Relaxed structures: I4/mcm CuAl2(110) on P63/mmc MnSb(10-10)

5 cells of CuAl2(110) on 4 of MnSb(10-10), with [1-10] along [1-210]; the film is strained by −2.6% and −3.8% in the plane and +2.4% along its normal. The learned potential PET-MAD placed the film on the substrate, for up to three pairs of terminations. DFT then relaxed up to 6 Å on each side of the interface, with the rest of the substrate held and the rest of the film rigid, and the same atoms of each slab alone.

The interface (60 Al, 30 Cu, 32 Mn and 32 Sb atoms), relaxed in r2SCAN+rVV10:
154
Lattice="-8.2493 0 0 -4.1246 -11.5264 0 0 0 40.32" pbc="T T F"
Sb -8.249 -10.086 7.163
Sb -4.125 -10.086 7.163
Sb -8.249 -4.322 7.163
Sb -4.125 -4.322 7.163
Mn -10.312 -8.645 8.353
Mn -6.187 -8.645 8.353
Mn -6.187 -5.763 8.353
Mn -2.062 -5.763 8.353
Mn -6.187 -2.882 8.353
Mn -2.062 -2.882 8.353
Mn -6.187 0 8.353
Mn -2.062 0 8.353
Sb -8.249 -7.204 9.544
Sb -4.125 -7.204 9.544
Sb -8.249 -1.441 9.544
Sb -4.125 -1.441 9.544
Sb -10.312 -10.086 10.735
Sb -6.187 -10.086 10.735
Sb -6.187 -4.322 10.735
Sb -2.062 -4.322 10.735
Mn -8.249 -8.645 11.925
Mn -4.125 -8.645 11.925
Mn -8.249 -5.763 11.925
Mn -4.125 -5.763 11.925
Mn -8.249 -2.882 11.925
Mn -4.125 -2.882 11.925
Mn -4.125 0 11.925
Mn 0 0 11.925
Sb -10.312 -7.204 13.116
Sb -6.187 -7.204 13.116
Sb -6.187 -1.441 13.116
Sb -2.062 -1.441 13.116
Sb -8.249 -10.086 14.307
Sb -4.125 -10.086 14.307
Sb -8.249 -4.322 14.307
Sb -4.125 -4.322 14.307
Mn -6.155 -11.522 15.523
Mn -10.316 -8.631 15.47
Mn -6.182 -8.635 15.504
Mn -10.307 -5.777 15.47
Mn -6.193 -5.773 15.504
Mn -6.218 -2.885 15.523
Mn -2.034 -2.858 15.495
Mn -6.216 -0.022 15.495
Sb -4.125 -1.44 16.622
Sb -8.249 -7.218 16.697
Sb -4.125 -7.19 16.695
Sb -8.249 -1.441 16.82
Sb -10.354 -10.062 17.808
Sb -2.018 -4.345 17.806
Sb -6.155 -10.056 17.914
Sb -6.218 -4.351 17.914
Mn -8.249 -11.491 18.95
Mn -4.126 -2.913 18.947
Mn -8.267 -8.679 19.05
Mn -4.106 -5.727 19.046
Mn -4.11 -8.613 19.082
Mn -8.262 -5.796 19.083
Mn -4.095 -11.335 19.382
Mn -8.277 -3.072 19.382
Sb -6.12 -1.488 19.983
Sb -2.129 -1.391 19.983
Sb -10.313 -7.203 20.276
Sb -6.182 -7.205 20.27
Al -9.816 -10.244 20.678
Al -2.554 -4.156 20.669
Al -3.867 -9.478 21.693
Al -8.512 -4.937 21.692
Al -8.098 -8.482 21.809
Al -4.27 -5.908 21.805
Al -7.729 -11.394 21.897
Al -4.648 -3.017 21.894
Al -7.358 -2.634 22.114
Al -0.894 -0.256 22.117
Al -2.028 -2.753 23.076
Al -6.223 -0.141 23.076
Al -10.318 -7.214 23.156
Al -6.215 -9.581 23.371
Al -6.163 -4.838 23.368
Cu -4.126 -1.447 23.841
Cu -4.142 -8.336 23.936
Cu -8.237 -6.089 23.923
Cu -8.251 -1.448 24.056
Cu -8.327 -10.697 24.247
Cu -4.12 -10.648 24.153
Cu -8.278 -8.378 24.182
Cu -4.101 -6.044 24.178
Cu -8.257 -3.776 24.15
Cu -4.05 -3.725 24.244
Al -10.364 -9.471 24.928
Al -6.19 -7.209 24.886
Al -2.013 -4.953 24.926
Al -6.152 -2.529 24.895
Al -2.1 -0.368 24.897
Al -7.494 -9.525 26.303
Al -4.858 -9.508 26.257
Al -8.984 -7.206 26.273
Al -3.395 -7.22 26.272
Al -7.52 -4.919 26.255
Al -4.883 -4.901 26.301
Al -8.988 -2.608 26.272
Al -3.375 -2.582 26.299
Al -7.513 -0.293 26.273
Al -4.876 -0.32 26.299
Al -10.313 -9.521 27.619
Al -6.188 -7.216 27.619
Al -2.063 -4.911 27.619
Al -6.188 -2.605 27.619
Al -2.063 -0.3 27.619
Cu -8.251 -10.672 28.447
Cu -4.127 -10.673 28.448
Cu -8.252 -8.368 28.448
Cu -4.126 -8.367 28.447
Cu -8.251 -6.062 28.447
Cu -4.127 -6.062 28.448
Cu -8.252 -3.757 28.448
Cu -4.126 -3.757 28.447
Cu -8.251 -1.451 28.447
Cu -4.127 -1.452 28.448
Al -6.188 -9.52 29.26
Al -10.312 -7.214 29.26
Al -6.188 -4.909 29.26
Al -2.063 -2.604 29.26
Al -6.188 -0.299 29.26
Al -11.643 -9.524 30.598
Al -8.981 -9.524 30.597
Al -7.518 -7.219 30.598
Al -4.856 -7.219 30.597
Al -8.981 -4.914 30.597
Al -3.394 -4.914 30.598
Al -7.518 -2.609 30.598
Al -4.856 -2.609 30.597
Al -3.394 -0.303 30.598
Al -0.732 -0.303 30.597
Al -6.185 -9.529 31.956
Al -10.31 -7.223 31.956
Al -6.185 -4.918 31.956
Al -2.06 -2.613 31.956
Al -6.185 -0.308 31.956
Cu -8.249 -10.682 32.743
Cu -4.123 -10.682 32.74
Cu -8.248 -8.377 32.74
Cu -4.124 -8.377 32.743
Cu -8.249 -6.072 32.743
Cu -4.123 -6.071 32.74
Cu -8.248 -3.766 32.74
Cu -4.124 -3.766 32.743
Cu -8.249 -1.461 32.743
Cu -4.123 -1.461 32.74
Al -10.31 -9.53 33.298
Al -6.185 -7.224 33.298
Al -2.061 -4.919 33.298
Al -6.185 -2.614 33.298
Al -2.061 -0.309 33.298

The strained slab of I4/mcm CuAl2(110) alone (60 Al and 30 Cu atoms), relaxed in r2SCAN+rVV10:
90
Lattice="-8.2493 0 0 -4.1246 -11.5264 0 0 0 25.6" pbc="T T F"
Al -8.96 -9.516 7.098
Al -3.406 -9.515 7.099
Al -7.531 -7.21 7.098
Al -4.835 -7.211 7.098
Al -8.961 -4.905 7.098
Al -3.406 -4.905 7.098
Al -7.531 -2.599 7.098
Al -4.836 -2.6 7.098
Al -3.406 -0.294 7.099
Al -0.711 -0.295 7.098
Al -6.184 -9.515 8.257
Al -10.308 -7.21 8.259
Al -6.184 -4.905 8.258
Al -2.059 -2.599 8.258
Al -6.184 -0.294 8.259
Cu -8.246 -10.668 9.302
Cu -4.122 -10.668 9.304
Cu -8.246 -8.362 9.304
Cu -4.121 -8.362 9.302
Cu -8.245 -6.057 9.302
Cu -4.122 -6.057 9.304
Cu -8.247 -3.752 9.303
Cu -4.121 -3.752 9.302
Cu -8.246 -1.447 9.302
Cu -4.122 -1.447 9.304
Al -10.308 -9.515 10.044
Al -6.184 -7.21 10.044
Al -2.059 -4.905 10.044
Al -6.184 -2.6 10.044
Al -2.059 -0.294 10.044
Al -7.498 -9.515 11.454
Al -4.869 -9.512 11.454
Al -8.993 -7.207 11.454
Al -3.373 -7.209 11.454
Al -7.498 -4.904 11.454
Al -4.869 -4.902 11.454
Al -8.993 -2.597 11.454
Al -3.373 -2.599 11.454
Al -7.498 -0.294 11.454
Al -4.869 -0.291 11.454
Al -10.307 -9.512 12.787
Al -6.182 -7.207 12.787
Al -2.057 -4.902 12.787
Al -6.182 -2.597 12.787
Al -2.057 -0.291 12.787
Cu -8.245 -10.664 13.616
Cu -4.121 -10.664 13.616
Cu -8.246 -8.359 13.616
Cu -4.12 -8.358 13.616
Cu -8.245 -6.053 13.616
Cu -4.121 -6.054 13.616
Cu -8.246 -3.748 13.616
Cu -4.12 -3.748 13.616
Cu -8.245 -1.443 13.616
Cu -4.121 -1.443 13.616
Al -6.182 -9.511 14.429
Al -10.306 -7.206 14.429
Al -6.182 -4.9 14.429
Al -2.057 -2.595 14.429
Al -6.182 -0.29 14.429
Al -11.637 -9.516 15.766
Al -8.975 -9.516 15.765
Al -7.512 -7.21 15.766
Al -4.85 -7.21 15.765
Al -8.975 -4.905 15.765
Al -3.388 -4.905 15.766
Al -7.512 -2.6 15.766
Al -4.85 -2.6 15.765
Al -3.388 -0.295 15.766
Al -0.726 -0.295 15.765
Al -6.179 -9.52 17.124
Al -10.304 -7.215 17.124
Al -6.179 -4.909 17.124
Al -2.054 -2.604 17.124
Al -6.179 -0.299 17.124
Cu -8.243 -10.673 17.911
Cu -4.117 -10.673 17.908
Cu -8.242 -8.368 17.908
Cu -4.118 -8.368 17.911
Cu -8.243 -6.063 17.911
Cu -4.117 -6.063 17.908
Cu -8.242 -3.757 17.908
Cu -4.118 -3.757 17.911
Cu -8.243 -1.452 17.911
Cu -4.117 -1.452 17.908
Al -10.304 -9.521 18.467
Al -6.179 -7.216 18.467
Al -2.054 -4.911 18.467
Al -6.179 -2.605 18.467
Al -2.054 -0.3 18.467

The interface (60 Al, 30 Cu, 32 Mn and 32 Sb atoms), relaxed in r2SCAN+rVV10:
154
Lattice="-8.2493 0 0 -4.1246 -11.5264 0 0 0 40.32" pbc="T T F"
Sb -8.249 -10.086 7.019
Sb -4.125 -10.086 7.019
Sb -8.249 -4.322 7.019
Sb -4.125 -4.322 7.019
Mn -10.312 -8.645 8.21
Mn -6.187 -8.645 8.21
Mn -6.187 -5.763 8.21
Mn -2.062 -5.763 8.21
Mn -6.187 -2.882 8.21
Mn -2.062 -2.882 8.21
Mn -6.187 0 8.21
Mn -2.062 0 8.21
Sb -8.249 -7.204 9.401
Sb -4.125 -7.204 9.401
Sb -8.249 -1.441 9.401
Sb -4.125 -1.441 9.401
Sb -10.312 -10.086 10.591
Sb -6.187 -10.086 10.591
Sb -6.187 -4.322 10.591
Sb -2.062 -4.322 10.591
Mn -8.249 -8.645 11.782
Mn -4.125 -8.645 11.782
Mn -8.249 -5.763 11.782
Mn -4.125 -5.763 11.782
Mn -8.249 -2.882 11.782
Mn -4.125 -2.882 11.782
Mn -4.125 0 11.782
Mn 0 0 11.782
Sb -10.312 -7.204 12.973
Sb -6.187 -7.204 12.973
Sb -6.187 -1.441 12.973
Sb -2.062 -1.441 12.973
Sb -8.249 -10.086 14.164
Sb -4.125 -10.086 14.164
Sb -8.249 -4.322 14.164
Sb -4.125 -4.322 14.164
Mn -6.166 -5.77 15.347
Mn -2.083 -5.771 15.349
Mn -6.166 -2.871 15.348
Mn -2.081 -2.872 15.346
Mn -10.315 -11.514 15.361
Mn -6.182 -11.515 15.36
Mn -10.305 -8.652 15.362
Mn -6.192 -8.653 15.361
Sb -4.125 -7.266 16.545
Sb -8.246 -7.175 16.499
Sb -8.249 -1.458 16.494
Sb -4.122 -1.377 16.542
Sb -6.152 -4.317 17.714
Sb -2.092 -4.32 17.714
Sb -10.305 -10.081 17.768
Sb -6.185 -10.083 17.77
Mn -8.245 -8.604 18.826
Mn -8.252 -2.958 18.839
Mn -8.238 -0.029 18.826
Mn -4.127 -5.789 18.858
Mn -8.244 -5.667 18.852
Mn -4.113 -2.848 18.865
Mn -8.249 -11.431 19.067
Mn -4.121 -8.742 19.067
Sb -10.239 -7.105 20.017
Sb -6.258 -7.118 20.031
Sb -6.257 -1.538 20.028
Sb -1.976 -1.503 20.032
Al -8.228 -4.288 21.311
Al -4.108 -10.998 21.479
Al -8.233 -9.076 21.495
Al -4.106 -6.614 21.894
Al -4.112 -1.926 21.907
Cu -6.231 -3.12 22.343
Cu -1.981 -3.118 22.319
Cu -6.228 -5.432 22.351
Cu -1.983 -5.43 22.355
Cu -10.231 -7.758 22.538
Cu -6.224 -7.759 22.548
Cu -6.241 -0.786 22.528
Cu -1.986 -0.785 22.538
Cu -10.298 -10.036 22.574
Cu -6.166 -10.036 22.589
Al -4.104 -4.273 23.145
Al -8.238 -11.159 23.31
Al -4.102 -8.91 23.312
Al -8.229 -6.551 23.294
Al -8.236 -1.999 23.292
Al -5.431 -6.572 24.627
Al -2.781 -6.567 24.617
Al -9.569 -4.267 24.568
Al -6.9 -4.27 24.572
Al -5.436 -1.974 24.614
Al -2.785 -1.968 24.622
Al -11.033 -11.197 24.682
Al -5.419 -11.206 24.685
Al -9.554 -8.872 24.683
Al -6.921 -8.862 24.688
Al -4.107 -4.268 25.873
Al -8.236 -11.19 25.997
Al -4.105 -8.872 26
Al -8.232 -6.571 25.992
Al -8.233 -1.964 25.989
Cu -10.294 -10.031 26.832
Cu -6.17 -10.031 26.833
Cu -10.297 -7.721 26.832
Cu -6.164 -7.721 26.829
Cu -6.163 -5.415 26.796
Cu -2.054 -5.418 26.788
Cu -6.161 -3.118 26.787
Cu -2.052 -3.121 26.795
Cu -6.168 -0.815 26.832
Cu -2.051 -0.816 26.828
Al -4.108 -11.182 27.668
Al -8.233 -8.877 27.668
Al -4.108 -6.572 27.668
Al -8.233 -4.267 27.668
Al -4.108 -1.961 27.668
Al -9.548 -11.188 28.987
Al -6.911 -11.183 28.986
Al -11.036 -8.878 28.986
Al -5.423 -8.883 28.987
Al -9.548 -6.577 28.987
Al -6.911 -6.572 28.986
Al -5.423 -4.272 28.987
Al -2.786 -4.267 28.986
Al -6.911 -1.962 28.986
Al -1.299 -1.967 28.987
Al -4.112 -11.189 30.37
Al -8.237 -8.884 30.37
Al -4.112 -6.579 30.37
Al -8.237 -4.274 30.37
Al -4.112 -1.968 30.37
Cu -10.299 -10.035 31.126
Cu -6.172 -10.033 31.124
Cu -10.296 -7.728 31.124
Cu -6.174 -7.73 31.126
Cu -6.172 -5.423 31.124
Cu -2.049 -5.425 31.126
Cu -6.174 -3.119 31.126
Cu -2.047 -3.118 31.124
Cu -6.172 -0.812 31.124
Cu -2.049 -0.814 31.126
Al -8.236 -11.189 32.121
Al -4.111 -8.884 32.121
Al -8.236 -6.579 32.121
Al -4.111 -4.273 32.121
Al -8.236 -1.968 32.121
Al -11.007 -11.191 33.321
Al -5.462 -11.188 33.316
Al -9.586 -8.883 33.316
Al -6.882 -8.885 33.321
Al -5.462 -6.578 33.316
Al -2.757 -6.58 33.321
Al -9.586 -4.272 33.316
Al -6.882 -4.275 33.321
Al -5.462 -1.967 33.316
Al -2.757 -1.969 33.321

The strained slab of I4/mcm CuAl2(110) alone (60 Al and 30 Cu atoms), relaxed in r2SCAN+rVV10:
90
Lattice="-8.2493 0 0 -4.1246 -11.5264 0 0 0 25.6" pbc="T T F"
Al -4.089 -11.168 6.99
Al -8.213 -8.864 6.99
Al -4.089 -6.558 6.99
Al -8.213 -4.253 6.99
Al -4.088 -1.948 6.99
Cu -10.276 -10.016 7.626
Cu -6.151 -10.016 7.622
Cu -10.276 -7.71 7.621
Cu -6.151 -7.71 7.625
Cu -6.151 -5.405 7.621
Cu -2.026 -5.405 7.626
Cu -6.151 -3.1 7.625
Cu -2.026 -3.1 7.621
Cu -6.151 -0.795 7.621
Cu -2.026 -0.795 7.625
Al -8.213 -11.169 8.428
Al -4.089 -8.863 8.428
Al -8.213 -6.558 8.428
Al -4.089 -4.253 8.428
Al -8.213 -1.947 8.428
Al -11.011 -11.165 9.782
Al -5.416 -11.171 9.783
Al -9.541 -8.865 9.783
Al -6.886 -8.86 9.782
Al -5.416 -6.56 9.783
Al -2.762 -6.554 9.782
Al -9.541 -4.255 9.783
Al -6.886 -4.249 9.782
Al -5.416 -1.949 9.782
Al -2.762 -1.944 9.782
Al -8.214 -11.167 11.12
Al -4.089 -8.862 11.12
Al -8.214 -6.556 11.12
Al -4.089 -4.251 11.12
Al -8.214 -1.946 11.12
Cu -10.276 -10.014 11.958
Cu -6.152 -10.014 11.971
Cu -10.277 -7.709 11.971
Cu -6.151 -7.709 11.957
Cu -6.152 -5.404 11.971
Cu -2.026 -5.404 11.957
Cu -6.151 -3.099 11.957
Cu -2.027 -3.098 11.971
Cu -6.152 -0.793 11.971
Cu -2.026 -0.793 11.957
Al -4.09 -11.166 12.816
Al -8.214 -8.86 12.816
Al -4.09 -6.555 12.816
Al -8.214 -4.25 12.816
Al -4.09 -1.944 12.816
Al -9.53 -11.171 14.135
Al -6.893 -11.166 14.134
Al -11.018 -8.861 14.134
Al -5.405 -8.866 14.135
Al -9.53 -6.56 14.135
Al -6.893 -6.556 14.134
Al -5.405 -4.255 14.135
Al -2.768 -4.25 14.134
Al -6.893 -1.945 14.134
Al -1.28 -1.95 14.135
Al -4.094 -11.172 15.518
Al -8.219 -8.867 15.518
Al -4.094 -6.562 15.518
Al -8.219 -4.257 15.518
Al -4.094 -1.951 15.518
Cu -10.28 -10.018 16.274
Cu -6.154 -10.017 16.272
Cu -10.278 -7.711 16.272
Cu -6.156 -7.713 16.274
Cu -6.154 -5.406 16.272
Cu -2.031 -5.408 16.274
Cu -6.156 -3.102 16.274
Cu -2.029 -3.101 16.272
Cu -6.154 -0.795 16.272
Cu -2.031 -0.797 16.274
Al -8.218 -11.172 17.269
Al -4.093 -8.867 17.269
Al -8.218 -6.562 17.269
Al -4.093 -4.256 17.269
Al -8.218 -1.951 17.269
Al -10.988 -11.174 18.469
Al -5.443 -11.171 18.464
Al -9.568 -8.866 18.464
Al -6.864 -8.868 18.469
Al -5.443 -6.561 18.464
Al -2.739 -6.563 18.469
Al -9.568 -4.255 18.464
Al -6.864 -4.258 18.469
Al -5.443 -1.95 18.464
Al -2.739 -1.952 18.469
